Relaxed surfaces of Sc5Tl2O2 (P4/mmm)

Miller indices refer to the conventional cell with roughly a = 4.4 Å, c = 8.8 Å. A slab's termination, or an adsorbate's site, needn't be the most stable one. Unless it was free, the lattice is the bulk crystal's, which may come from another functional.

A (312) slab with Tl2 beyond the crystal's formula (16 O, 40 Sc and 18 Tl atoms), relaxed in r2SCAN:
74
Lattice="10.6826 0 0 3.4987 11.8426 0 0 0 26.7789" pbc="T T F"
Tl 10.545 1.634 7.584
O 3.253 0.675 8.467
Sc 2.639 2.556 8.625
Sc 9.673 8.344 8.708
Sc 5.24 11.264 8.724
Tl 10.741 11.255 8.675
Sc 7.832 2.399 8.867
Tl 8.861 5.378 8.873
O 1.685 4.186 9.604
O 3.545 10.394 9.606
Sc 12.548 9.111 9.702
Sc 11.631 6.181 9.829
Sc 4.629 0.364 9.864
Tl 5.265 3.308 9.935
Sc 6.121 6.21 10.059
Tl 7.102 9.168 10.099
Sc 9.665 0.29 10.153
Sc 10.599 3.266 10.161
O 10.725 8.088 10.649
O 8.856 2.231 10.832
Tl 3.528 7.03 11.233
Sc 2.859 4.171 11.326
Sc 9.94 10.098 11.304
Sc 8.906 7.039 11.434
Sc 4.388 9.853 11.436
Tl 1.765 1.085 11.484
Sc 7.7 3.967 11.498
O 7.129 6.012 12.038
O 5.322 0.004 12.053
Sc 4.651 2.016 12.612
Sc 11.744 7.866 12.627
Tl 12.482 10.727 12.662
Sc 7.116 10.798 12.738
Sc 9.558 1.796 12.84
Tl 10.644 4.861 12.769
Sc 5.987 7.67 12.811
O 3.491 3.762 13.39
O 5.396 9.729 13.389
Sc 10.011 11.695 13.939
Sc 1.771 2.693 14.041
Sc 2.899 5.821 13.968
Tl 8.925 8.63 14.01
Tl 7.087 2.764 14.117
Sc 7.825 5.625 14.152
Sc 4.236 11.475 14.167
O 10.748 1.644 14.726
O 12.44 7.479 14.741
Tl 3.623 0.564 15.295
Sc 4.498 3.638 15.343
Sc 10.663 6.452 15.345
Sc 11.869 9.524 15.281
Sc 9.629 3.393 15.475
Tl 5.358 6.461 15.546
Sc 6.028 9.32 15.453
O 10.713 11.26 15.947
O 8.845 5.403 16.129
Sc 6.405 1.358 16.626
Sc 8.97 10.225 16.618
Tl 1.784 4.323 16.68
Sc 2.766 7.281 16.72
Tl 3.622 10.183 16.844
Sc 0.759 1.284 16.914
Sc 7.938 7.31 16.95
Sc 7.022 4.38 17.077
O 5.342 3.097 17.173
O 7.202 9.305 17.175
Tl 10.708 8.113 17.906
Sc 11.737 11.092 17.912
Sc 3.646 2.227 18.055
Tl 8.828 2.236 18.104
Sc 9.896 5.147 18.071
Sc 6.248 10.935 18.154
O 2.135 0.973 18.312
Tl 5.525 0.015 19.195

A (312) slab (16 O, 40 Sc and 16 Tl atoms), relaxed in r2SCAN:
72
Lattice="10.6826 0 0 3.4987 11.8426 0 0 0 25.4139" pbc="T T F"
O 8.539 8.742 7.752
Sc 11.475 4.591 8.027
Tl 12.566 7.491 8.016
Sc 8.001 10.619 8.103
Tl 10.672 1.566 8.216
Sc 7.123 7.443 8.219
Sc 13.098 10.46 8.219
O 3.486 0.423 8.918
O 5.35 6.624 8.921
Sc 3.652 5.35 9.008
Sc 2.74 2.416 9.135
Sc 9.982 8.414 9.167
Tl 10.568 11.383 9.273
Sc 7.923 2.42 9.39
Tl 8.891 5.378 9.431
Sc 4.297 8.348 9.464
Sc 5.235 11.345 9.485
O 1.837 4.317 9.965
O 3.498 10.287 10.087
Tl 5.321 3.264 10.552
Sc 11.729 6.314 10.641
Sc 4.653 0.44 10.678
Sc 10.701 3.262 10.735
Sc 9.513 0.193 10.837
Sc 6.133 6.06 10.807
Tl 7.05 9.17 10.796
O 8.93 2.226 11.362
O 10.611 8.074 11.356
Sc 2.852 4.088 11.943
Sc 9.938 10.081 11.91
Tl 3.582 6.971 11.985
Sc 8.897 7.031 12.035
Tl 1.762 1.086 12.087
Sc 7.795 3.888 12.115
Sc 4.193 9.853 12.152
O 7.186 5.956 12.708
O 8.791 11.836 12.706
Sc 4.684 2.061 13.299
Tl 10.717 4.863 13.327
Sc 11.784 7.939 13.262
Sc 7.08 10.761 13.379
Tl 12.395 10.821 13.429
Sc 9.626 1.861 13.471
Sc 6.039 7.711 13.504
O 3.549 3.724 14.051
O 5.366 9.718 14.058
Sc 2.966 5.757 14.577
Tl 8.927 8.622 14.618
Sc 9.844 11.732 14.606
Sc 1.778 2.687 14.679
Sc 7.825 5.51 14.735
Sc 4.248 11.478 14.773
Tl 7.157 2.686 14.862
O 12.48 7.506 15.326
O 10.642 1.633 15.449
Sc 10.742 6.448 15.929
Tl 3.588 0.571 15.983
Sc 4.556 3.529 16.024
Sc 11.68 9.444 15.95
Tl 5.409 6.409 16.14
Sc 5.995 9.378 16.247
Sc 9.738 3.533 16.279
Sc 8.826 0.6 16.406
O 8.992 5.526 16.496
O 10.627 11.168 16.493
Tl 1.806 4.384 17.198
Sc 2.879 7.332 17.195
Sc 8.854 10.349 17.195
Sc 7.976 7.174 17.311
Sc 1.003 1.359 17.387
Tl 3.411 10.301 17.398
O 7.438 9.05 17.662

A (312) slab with Sc2Tl2 beyond the crystal's formula (16 O, 42 Sc and 18 Tl atoms), relaxed in r2SCAN:
76
Lattice="10.6826 0 0 3.4987 11.8426 0 0 0 26.924" pbc="T T F"
Tl 10.576 1.689 7.657
Sc 7.947 10.884 7.671
O 3.433 0.588 8.41
Tl 10.613 11.222 8.646
Sc 2.704 2.563 8.682
Sc 9.725 8.207 8.765
Sc 7.844 2.443 8.872
Tl 8.891 5.336 8.944
Sc 5.123 11.407 8.88
O 1.735 4.152 9.672
O 3.484 10.41 9.677
Sc 12.516 9.089 9.784
Sc 11.67 6.139 9.934
Tl 5.305 3.354 10.027
Tl 7.096 9.195 10.045
Sc 6.148 6.206 10.12
Sc 9.52 0.27 10.201
Sc 4.615 0.547 10.205
Sc 10.638 3.223 10.207
O 10.719 8.069 10.732
O 8.854 2.222 10.861
Tl 3.538 7.027 11.309
Sc 2.901 4.156 11.405
Sc 9.889 10.063 11.385
Tl 1.788 1.084 11.536
Sc 8.937 7.003 11.507
Sc 4.36 9.839 11.485
Sc 7.721 3.952 11.561
O 7.145 6.017 12.092
O 5.331 0.01 12.187
Sc 11.745 7.868 12.706
Tl 12.437 10.717 12.708
Sc 4.674 2.055 12.801
Tl 10.661 4.85 12.845
Sc 7.115 10.796 12.842
Sc 9.561 1.793 12.893
Sc 6.01 7.677 12.859
O 5.392 9.711 13.416
O 3.494 3.78 13.508
Sc 10.008 11.698 14.031
Sc 1.772 2.695 14.082
Sc 2.876 5.813 14.065
Tl 8.908 8.641 14.079
Sc 4.212 11.436 14.123
Tl 7.132 2.774 14.216
Sc 7.824 5.623 14.218
O 10.739 1.639 14.736
O 12.424 7.474 14.832
Tl 3.6 0.565 15.388
Sc 4.526 3.652 15.439
Sc 10.633 6.488 15.417
Sc 11.848 9.539 15.363
Sc 9.681 3.428 15.539
Sc 5.986 9.335 15.519
Tl 5.349 6.464 15.615
O 10.715 11.269 16.063
O 8.851 5.422 16.192
Sc 0.773 1.101 16.719
Sc 6.551 1.378 16.723
Sc 8.931 10.268 16.717
Sc 2.738 7.285 16.804
Tl 1.79 4.296 16.879
Tl 3.582 10.137 16.897
Sc 7.899 7.352 16.99
Sc 7.053 4.402 17.14
O 5.402 3.081 17.247
O 7.151 9.339 17.252
Sc 3.764 2.084 18.044
Tl 10.678 8.155 17.98
Sc 11.726 11.048 18.052
Sc 9.844 5.284 18.159
Sc 6.182 10.928 18.242
Tl 8.956 2.269 18.278
O 1.955 1.061 18.514
Sc 0.94 2.607 19.253
Tl 8.993 11.802 19.267

A (312) slab with Sc2Tl4 beyond the crystal's formula (14 O, 37 Sc and 18 Tl atoms), relaxed in r2SCAN:
69
Lattice="10.6826 0 0 3.4987 11.8426 0 0 0 25.6041" pbc="T T F"
Tl 10.122 11.112 7.229
Sc 9.338 8.237 7.568
Tl 8.871 5.369 7.663
O 1.455 4.325 8.499
Sc 11.577 6.219 8.706
Sc 10.596 3.113 8.757
Tl 5.437 3.213 8.803
Sc 6.138 6.245 8.844
Sc 4.311 0.291 8.873
Tl 7.018 9.188 8.989
O 10.532 8.02 9.457
O 8.914 2.287 9.723
Sc 7.237 1.045 9.764
Sc 2.8 4.048 9.931
Tl 3.529 7.025 9.959
Sc 9.839 9.982 10.074
Tl 1.755 1.052 10.214
Sc 7.894 4.056 10.186
Sc 4.353 9.949 10.183
Sc 8.879 7.001 10.318
O 5.412 0.047 10.796
O 7.091 6.02 10.819
Sc 11.803 7.937 11.303
Tl 12.445 10.8 11.311
Sc 4.632 2.017 11.421
Sc 9.767 1.759 11.534
Tl 10.669 4.852 11.512
Sc 5.906 7.709 11.59
Sc 7.092 10.808 11.585
O 3.496 3.76 12.093
O 5.338 9.747 12.171
Sc 2.885 5.808 12.635
Sc 10.021 11.677 12.705
Sc 1.796 2.71 12.802
Tl 7.137 2.71 12.802
Tl 8.887 8.631 12.802
Sc 7.752 5.584 12.899
Sc 4.206 11.454 12.969
O 12.436 7.514 13.434
O 10.779 1.659 13.511
Sc 10.681 6.453 14.019
Sc 11.867 9.552 14.014
Tl 3.605 0.567 14.092
Sc 4.507 3.66 14.07
Sc 9.643 3.402 14.183
Tl 5.329 6.461 14.293
Sc 5.971 9.324 14.301
O 8.863 5.372 14.808
O 10.682 11.241 14.785
Sc 8.894 10.261 15.286
Sc 6.381 1.363 15.418
Tl 1.836 4.367 15.39
Sc 2.738 7.313 15.421
Sc 7.934 7.28 15.53
Tl 3.561 10.236 15.645
Sc 0.792 1.371 15.673
Sc 7.037 4.374 15.84
O 5.36 3.132 15.881
O 7.242 9.241 16.147
Tl 10.756 8.074 16.615
Sc 9.963 5.129 16.731
Tl 8.838 2.206 16.801
Sc 3.678 2.306 16.847
Sc 11.635 11.017 16.76
Sc 6.196 11.043 16.898
O 2.137 1.095 17.105
Tl 5.404 0.05 17.941
Sc 8.435 9.025 18.036
Tl 7.651 6.149 18.376

A (312) slab with Sc5Tl4 beyond the crystal's formula (14 O, 40 Sc and 18 Tl atoms), relaxed in r2SCAN:
72
Lattice="10.6826 0 0 3.4987 11.8426 0 0 0 26.7789" pbc="T T F"
Tl 10.627 1.598 7.637
Sc 2.621 2.568 8.701
Sc 9.661 8.363 8.715
Tl 10.706 11.268 8.672
Sc 7.844 2.404 8.817
Sc 5.204 11.235 8.768
Tl 8.861 5.391 8.866
O 1.697 4.188 9.613
O 3.549 10.405 9.625
Sc 12.533 9.119 9.707
Sc 11.636 6.194 9.826
Sc 4.616 0.331 9.945
Tl 5.265 3.266 9.908
Sc 6.119 6.201 10.047
Tl 7.095 9.186 10.097
Sc 9.63 0.289 10.171
Sc 10.589 3.3 10.173
O 10.72 8.091 10.655
O 8.863 2.235 10.804
Tl 3.527 7.037 11.233
Sc 2.877 4.198 11.34
Sc 9.931 10.089 11.328
Tl 1.817 1.081 11.411
Sc 8.905 7.03 11.424
Sc 7.681 3.95 11.481
Sc 4.367 9.842 11.469
O 7.127 6.001 12.026
O 5.31 0.003 12.076
Sc 4.644 2.015 12.629
Sc 11.742 7.871 12.635
Tl 12.475 10.734 12.672
Sc 9.564 1.798 12.834
Tl 10.652 4.868 12.77
Sc 5.992 7.658 12.801
Sc 7.112 10.791 12.776
O 3.501 3.77 13.384
O 5.385 9.721 13.394
Sc 10.005 11.693 13.944
Sc 1.775 2.7 14.003
Sc 2.895 5.833 13.978
Tl 8.917 8.623 14.009
Tl 7.094 2.757 14.107
Sc 7.827 5.62 14.144
Sc 4.242 11.476 14.15
O 10.76 1.645 14.703
O 12.442 7.49 14.753
Sc 4.52 3.649 15.31
Sc 11.888 9.541 15.298
Tl 3.571 0.568 15.368
Sc 10.664 6.461 15.354
Sc 6.009 9.293 15.439
Sc 9.638 3.402 15.451
Tl 5.359 6.454 15.546
O 10.706 11.256 15.975
O 8.849 5.4 16.124
Sc 6.44 1.359 16.608
Sc 8.98 10.191 16.606
Tl 1.792 4.305 16.682
Sc 2.767 7.289 16.732
Sc 0.772 1.318 16.834
Tl 3.622 10.225 16.871
Sc 7.933 7.297 16.953
Sc 7.036 4.372 17.072
O 5.337 3.086 17.154
O 7.19 9.303 17.166
Tl 10.708 8.1 17.912
Sc 3.682 2.256 18.011
Sc 11.725 11.087 17.962
Tl 8.863 2.222 18.107
Sc 9.908 5.128 18.064
Sc 6.265 10.923 18.078
Tl 5.443 0.051 19.142

A (312) slab with Sc4Tl2O4 beyond the crystal's formula (18 O, 39 Sc and 16 Tl atoms), relaxed in r2SCAN:
73
Lattice="10.6826 0 0 3.4987 11.8426 0 0 0 26.7338" pbc="T T F"
O 8.583 8.871 7.767
Sc 8.088 10.761 8.069
Tl 10.628 1.588 8.248
Sc 6.955 7.788 8.226
O 5.208 7.073 8.912
O 3.493 0.533 8.96
Sc 9.952 8.418 9.204
Sc 2.707 2.508 9.265
Tl 10.651 11.358 9.253
Tl 8.828 5.444 9.379
Sc 3.745 8.347 9.373
Sc 7.859 2.379 9.478
Sc 5.311 11.29 9.461
O 1.727 4.172 10.227
O 3.683 10.273 10.208
Sc 11.743 6.223 10.52
Tl 5.286 3.276 10.609
Sc 5.909 6.116 10.575
Sc 9.564 0.085 10.702
Sc 4.652 0.486 10.713
Sc 10.597 3.278 10.701
Tl 7.138 9.218 10.836
O 8.897 2.212 11.409
O 10.63 8.019 11.355
Sc 9.993 10.068 11.889
Sc 2.849 4.116 11.988
Tl 3.514 7.01 11.987
Sc 8.889 6.995 11.981
Tl 1.759 1.084 12.113
Sc 7.707 3.934 12.112
Sc 4.245 9.85 12.179
O 7.15 5.983 12.649
O 5.313 0.001 12.718
Sc 11.743 7.906 13.292
Sc 9.622 1.814 13.441
Sc 4.654 2.059 13.365
Tl 10.683 4.86 13.367
Sc 6.028 7.661 13.368
Sc 7.091 10.781 13.367
Tl 12.432 10.781 13.367
O 5.369 9.719 14.016
O 3.533 3.737 14.085
Sc 2.975 5.786 14.622
Tl 8.924 8.636 14.621
Sc 9.936 11.713 14.555
Tl 7.169 2.711 14.747
Sc 7.834 5.605 14.745
Sc 1.794 2.725 14.753
Sc 4.188 11.495 14.844
O 12.468 7.509 15.325
O 10.735 1.702 15.379
Tl 3.544 0.503 15.898
Sc 10.768 6.443 16.033
Sc 6.031 9.235 16.021
Sc 11.801 9.635 16.032
Tl 5.397 6.445 16.125
Sc 9.622 3.498 16.214
Sc 4.773 3.604 16.159
O 8.955 5.549 16.507
O 10.499 11.29 16.526
Sc 2.824 7.341 17.256
Sc 8.87 10.273 17.273
Sc 6.937 1.373 17.361
Tl 1.855 4.276 17.354
Sc 0.73 1.303 17.53
Sc 7.975 7.212 17.469
Tl 3.53 10.205 17.481
O 5.474 2.647 17.822
O 7.189 9.187 17.774
Sc 3.728 1.932 18.507
Tl 10.737 8.132 18.485
Sc 6.093 10.802 18.665
O 2.099 0.849 18.966

A (312) slab with Sc2 beyond the crystal's formula (16 O, 42 Sc and 16 Tl atoms), relaxed in r2SCAN:
74
Lattice="10.6826 0 0 3.4987 11.8426 0 0 0 26.924" pbc="T T F"
Sc 7.99 10.891 7.674
O 3.386 0.588 8.347
Tl 10.661 11.254 8.661
Sc 9.74 8.192 8.757
Sc 7.792 2.432 8.95
Sc 2.769 2.533 8.853
Tl 8.883 5.303 8.956
Sc 5.23 11.317 9.021
O 1.712 4.148 9.648
O 3.504 10.406 9.663
Sc 12.516 9.093 9.768
Sc 11.661 6.137 9.915
Tl 5.294 3.362 10.052
Sc 6.155 6.2 10.131
Tl 7.117 9.193 10.059
Sc 9.576 0.262 10.2
Sc 4.665 0.514 10.197
Sc 10.635 3.228 10.191
O 10.719 8.069 10.729
O 8.868 2.214 10.823
Tl 3.534 7.026 11.306
Sc 2.872 4.185 11.441
Sc 9.898 10.057 11.395
Tl 1.788 1.093 11.531
Sc 8.939 6.998 11.495
Sc 4.31 9.823 11.547
Sc 7.726 3.956 11.592
O 7.147 6.011 12.097
O 5.335 0.004 12.191
Sc 11.74 7.859 12.701
Tl 12.433 10.733 12.711
Sc 4.659 2.045 12.769
Tl 10.66 4.846 12.839
Sc 6.014 7.671 12.85
Sc 7.109 10.786 12.819
Sc 9.582 1.783 12.888
O 5.395 9.702 13.421
O 3.492 3.789 13.503
Sc 9.988 11.708 14.036
Sc 1.778 2.705 14.105
Sc 2.873 5.82 14.074
Tl 8.909 8.645 14.085
Tl 7.136 2.758 14.213
Sc 7.829 5.632 14.223
Sc 4.228 11.446 14.155
O 10.736 1.645 14.733
O 12.423 7.48 14.827
Sc 11.843 9.535 15.332
Tl 3.6 0.556 15.393
Sc 4.577 3.668 15.377
Sc 10.63 6.493 15.429
Sc 9.671 3.434 15.529
Sc 6.015 9.306 15.483
Tl 5.353 6.465 15.618
O 10.701 11.277 16.101
O 8.85 5.422 16.195
Sc 0.723 1.134 16.727
Sc 6.495 1.387 16.724
Sc 8.934 10.263 16.733
Sc 2.732 7.291 16.793
Tl 1.77 4.298 16.865
Tl 3.592 10.129 16.872
Sc 7.908 7.354 17.009
Sc 7.053 4.398 17.156
O 5.383 3.085 17.261
O 7.174 9.343 17.276
Sc 3.657 2.174 17.903
Tl 10.687 8.188 17.968
Sc 11.778 11.059 17.974
Sc 6.118 10.957 18.071
Sc 9.829 5.299 18.167
Tl 8.908 2.237 18.263
O 2.002 1.06 18.577
Sc 0.896 2.6 19.25

A (312) slab with ScTl2O2 beyond the crystal's formula (18 O, 41 Sc and 18 Tl atoms), relaxed in r2SCAN:
77
Lattice="10.6826 0 0 3.4987 11.8426 0 0 0 28.0987" pbc="T T F"
Tl 10.546 1.727 7.642
O 3.362 0.807 8.475
Sc 2.687 2.658 8.678
Sc 5.303 11.406 8.702
Sc 7.839 2.432 8.943
Tl 8.914 5.327 8.988
O 3.661 10.67 9.576
O 1.688 4.331 9.69
Sc 4.718 0.413 9.866
Sc 11.662 6.32 9.938
Tl 5.291 3.328 9.962
Tl 7.126 9.223 10.013
Sc 9.495 0.189 10.06
Sc 6.066 6.19 10.114
Sc 10.652 3.287 10.198
O 8.88 2.216 10.825
O 10.677 7.998 10.907
Sc 10.019 10.032 11.136
Tl 3.532 7.014 11.334
Sc 8.865 7.076 11.333
Sc 4.257 9.819 11.275
Sc 2.886 4.228 11.383
Tl 1.79 1.132 11.472
Sc 7.74 3.98 11.545
O 8.847 11.808 12.017
O 7.129 6.019 12.064
Sc 4.678 1.991 12.606
Sc 7.115 10.759 12.629
Sc 11.767 7.896 12.679
Tl 12.44 10.749 12.659
Sc 9.57 1.774 12.812
Tl 10.636 4.875 12.816
Sc 5.964 7.7 12.793
O 5.384 9.755 13.328
O 3.525 3.758 13.433
Sc 9.948 11.627 13.915
Sc 1.796 2.71 14.049
Tl 7.137 2.71 14.049
Tl 8.887 8.631 14.049
Sc 4.236 11.457 14.028
Sc 2.855 5.805 14.071
Sc 7.825 5.635 14.183
O 10.749 1.661 14.666
O 12.389 7.507 14.771
Tl 3.639 0.544 15.283
Sc 4.705 3.645 15.286
Sc 11.809 9.562 15.305
Tl 5.334 6.513 15.439
Sc 6.006 9.366 15.42
Sc 9.596 3.428 15.492
Sc 10.658 6.502 15.47
O 10.644 11.243 16.034
O 8.926 5.453 16.082
Sc 6.535 1.439 16.554
Tl 1.802 4.287 16.627
Sc 0.706 1.191 16.715
Sc 2.834 7.442 16.824
Tl 3.559 10.248 16.765
Sc 8.908 10.185 16.765
Sc 7.754 7.23 16.963
O 7.096 9.263 17.192
O 5.395 3.203 17.273
Sc 3.623 2.132 17.901
Sc 4.779 5.23 18.039
Sc 11.708 11.072 17.985
Tl 8.984 2.091 18.137
Tl 10.647 8.039 18.085
Sc 9.557 5.006 18.233
Sc 6.111 10.941 18.16
O 1.904 1.088 18.409
O 3.43 6.592 18.523
Tl 5.361 0.092 19.11
Sc 6.435 2.987 19.155
Sc 0.905 2.761 19.421
Sc 1.788 5.856 19.397
O 10.912 4.612 19.624
Tl 3.728 3.692 20.457

A (312) slab with Sc5Tl2 beyond the crystal's formula (14 O, 40 Sc and 16 Tl atoms), relaxed in r2SCAN:
70
Lattice="10.6826 0 0 3.4987 11.8426 0 0 0 24.2842" pbc="T T F"
Sc 11.47 4.604 7.464
Tl 12.537 7.501 7.466
Sc 7.977 10.618 7.541
Tl 10.668 1.57 7.649
Sc 7.098 7.447 7.616
Sc 13.078 10.465 7.644
O 3.488 0.405 8.346
O 5.368 6.649 8.341
Sc 3.651 5.359 8.441
Sc 2.744 2.418 8.56
Sc 9.955 8.403 8.702
Tl 10.552 11.361 8.707
Sc 7.925 2.417 8.821
Tl 8.888 5.4 8.869
Sc 4.288 8.363 8.896
Sc 5.22 11.355 8.927
O 1.834 4.317 9.401
O 3.487 10.293 9.518
Tl 5.321 3.266 9.976
Sc 4.653 0.445 10.115
Sc 11.726 6.309 10.089
Sc 10.701 3.257 10.164
Sc 6.142 6.061 10.233
Tl 7.099 9.158 10.166
Sc 9.498 0.187 10.273
O 8.926 2.225 10.794
O 10.607 8.077 10.834
Sc 2.855 4.087 11.376
Tl 3.586 6.969 11.408
Sc 9.933 10.091 11.381
Tl 1.763 1.09 11.52
Sc 7.792 3.885 11.546
Sc 8.902 7.025 11.511
Sc 4.184 9.854 11.584
O 5.297 0.002 12.144
O 7.181 5.947 12.14
Sc 4.686 2.065 12.738
Sc 11.793 7.939 12.7
Tl 10.715 4.86 12.765
Sc 7.076 10.767 12.773
Sc 9.624 1.863 12.908
Sc 6.044 7.701 12.903
Tl 12.391 10.824 12.876
O 5.37 9.715 13.45
O 3.553 3.725 13.49
Sc 2.981 5.762 14.011
Sc 1.778 2.693 14.12
Tl 8.879 8.635 14.118
Sc 9.835 11.731 14.051
Sc 7.826 5.505 14.169
Sc 4.251 11.483 14.195
Tl 7.158 2.683 14.308
O 12.49 7.499 14.766
O 10.644 1.633 14.883
Tl 3.591 0.549 15.416
Sc 10.757 6.437 15.357
Sc 11.689 9.429 15.388
Sc 4.553 3.533 15.464
Tl 5.425 6.432 15.578
Sc 6.022 9.389 15.582
Sc 9.734 3.532 15.724
Sc 8.827 0.591 15.843
O 8.99 5.545 15.938
O 10.609 11.144 15.943
Tl 1.81 4.38 16.635
Sc 2.9 7.328 16.64
Sc 8.001 7.175 16.744
Sc 8.879 10.345 16.668
Sc 1.009 1.345 16.82
Tl 3.44 10.291 16.818

A (312) slab with ScTl4O2 beyond the crystal's formula (16 O, 36 Sc and 18 Tl atoms), relaxed in r2SCAN:
70
Lattice="10.6826 0 0 3.4987 11.8426 0 0 0 26.7789" pbc="T T F"
Tl 10.597 1.826 7.541
O 3.237 0.752 8.455
Sc 5.249 11.3 8.538
Sc 2.634 2.619 8.658
Sc 8.021 2.703 8.796
Tl 8.973 5.467 8.903
Tl 7.063 0.01 8.993
O 3.695 10.677 9.564
O 1.742 4.343 9.652
Tl 5.34 3.198 9.916
Sc 11.721 6.376 9.905
Sc 4.399 0.304 10.01
Tl 7.067 9.143 10.038
Sc 9.737 0.387 10.087
Sc 6.101 6.137 10.082
Sc 10.673 3.419 10.224
O 8.965 2.313 10.839
O 10.685 7.98 10.917
Sc 9.909 9.945 11.18
Sc 2.947 4.202 11.337
Tl 3.564 7.003 11.275
Sc 8.903 6.983 11.345
Sc 4.249 9.836 11.283
Tl 1.789 1.155 11.513
Sc 7.709 3.909 11.546
O 7.108 5.973 12.024
O 8.776 11.784 12.063
Tl 12.428 10.817 12.594
Sc 4.679 2.002 12.692
Sc 11.814 7.898 12.659
Sc 7.071 10.741 12.711
Tl 10.688 4.894 12.823
Sc 5.965 7.694 12.759
Sc 9.621 1.859 12.879
O 5.337 9.732 13.34
O 3.549 3.759 13.439
Sc 9.948 11.632 13.9
Sc 2.921 5.797 14.019
Tl 8.881 8.597 13.956
Sc 1.816 2.75 14.067
Sc 7.755 5.593 14.12
Sc 4.207 11.489 14.086
Tl 7.141 2.674 14.185
O 10.793 1.707 14.716
O 12.461 7.518 14.755
Sc 11.86 9.582 15.233
Tl 3.599 0.493 15.266
Sc 10.666 6.508 15.434
Sc 5.939 9.289 15.441
Sc 4.638 3.655 15.496
Tl 5.322 6.488 15.504
Sc 9.66 3.545 15.599
O 8.884 5.511 15.862
O 10.604 11.178 15.939
Sc 8.897 10.072 16.554
Sc 6.334 1.261 16.692
Tl 1.82 4.348 16.741
Sc 2.786 7.354 16.697
Sc 0.989 1.344 16.769
Sc 7.849 7.115 16.874
Tl 3.546 10.293 16.862
O 7.145 9.148 17.127
O 5.191 2.814 17.215
Tl 9.008 1.639 17.785
Tl 10.596 8.024 17.875
Sc 11.548 10.787 17.983
Sc 6.253 10.872 18.121
Sc 3.638 2.191 18.241
O 2.151 0.896 18.324
Tl 8.972 11.665 19.238

A (211) slab (24 O, 60 Sc and 24 Tl atoms), relaxed in r2SCAN:
108
Lattice="9.7968 0 0 1.9594 17.861 0 0 0 26.3697" pbc="T T F"
Tl 8.738 0.646 7.585
Sc 6.718 2.949 7.9
Sc 2.747 11.919 7.969
O 1.849 2.689 8.214
O 7.69 11.593 8.204
Sc 2.025 0.731 8.28
Tl 10.858 14.316 8.34
Tl 4.98 5.439 8.371
Sc 8.074 9.684 8.47
Sc 9.753 3.158 8.687
Sc 5.838 12.074 8.766
Sc 8.762 16.466 8.921
Sc 7.88 5.622 8.998
Sc 2.883 7.488 8.981
Sc 3.98 14.544 8.988
O 7.766 7.732 9.079
O 3.847 16.646 9.064
Tl 4.888 1.031 9.395
Tl 10.834 9.936 9.381
Sc 2.981 3.545 9.596
Sc 8.85 12.527 9.596
O 7.796 3.487 9.786
O 3.869 12.384 9.818
Sc 1.882 16.741 9.811
Sc 5.827 7.814 9.859
Tl 6.799 14.63 10.147
Tl 0.931 5.696 10.153
Sc 7.737 1.322 10.378
Sc 3.82 10.261 10.422
Sc 5.826 3.871 10.748
O 3.877 8.164 10.767
Sc 1.914 12.819 10.783
Sc 4.962 16.91 10.806
O 9.729 17.075 10.804
Sc 8.894 7.909 10.874
Tl 0.941 1.494 11.316
Tl 6.832 10.419 11.288
O 3.893 3.781 11.747
Sc 8.826 4.02 11.677
O 9.774 12.714 11.733
Sc 4.909 12.98 11.695
Sc 7.82 16.94 11.83
Sc 1.955 8.023 11.86
Sc 3.896 1.733 12.23
Tl 6.869 6.213 12.168
Sc 9.769 10.656 12.202
Tl 2.96 15.155 12.164
Sc 1.96 4.283 12.585
Sc 7.845 13.21 12.609
O 9.795 8.593 12.733
Sc 10.763 17.221 12.742
O 5.871 17.527 12.723
Sc 4.897 8.287 12.763
Tl 6.859 1.941 13.179
Tl 2.938 10.859 13.19
O 9.799 4.207 13.637
Sc 4.9 4.513 13.606
O 5.885 13.134 13.647
Sc 10.79 13.44 13.628
Sc 7.837 8.517 13.784
Sc 3.912 17.451 13.761
Sc 5.901 11.067 14.14
Sc 9.824 2.144 14.167
Tl 2.928 6.586 14.202
Tl 8.796 15.505 14.206
Sc 7.842 4.776 14.509
Sc 3.936 13.721 14.54
O 0.023 0.085 14.636
O 5.903 9.018 14.623
Sc 0.971 8.779 14.693
Sc 6.847 17.681 14.674
Tl 2.965 2.381 15.082
Tl 8.855 11.305 15.054
Sc 0.903 4.89 15.496
O 5.92 4.635 15.602
Sc 3.971 8.928 15.622
O 2.027 13.585 15.565
Sc 6.794 13.75 15.563
Sc 9.843 17.841 15.587
Sc 5.976 2.538 15.948
Sc 2.06 11.478 15.992
Tl 8.866 7.103 16.217
Tl 4.957 16.031 16.223
Sc 3.97 4.985 16.51
O 5.928 0.415 16.552
O 2.001 9.313 16.583
Sc 9.875 13.919 16.559
Sc 0.947 0.273 16.774
Sc 6.816 9.255 16.773
Tl 8.759 2.863 16.989
Tl 4.909 11.768 16.974
O 2.031 5.067 17.291
O 7.909 14.014 17.305
Sc 6.914 5.311 17.389
Sc 1.917 7.177 17.372
Sc 2.994 14.194 17.449
Sc 7.776 16.117 17.382
Sc 3.959 0.726 17.603
Sc 9.841 9.641 17.683
Sc 1.722 3.116 17.9
Tl 4.816 7.36 17.998
Tl 10.695 16.345 18.029
Sc 7.772 12.069 18.089
O 2.107 1.206 18.166
O 7.948 10.111 18.155
Sc 7.05 0.88 18.401
Sc 3.079 9.851 18.469
Tl 10.856 12.153 18.784
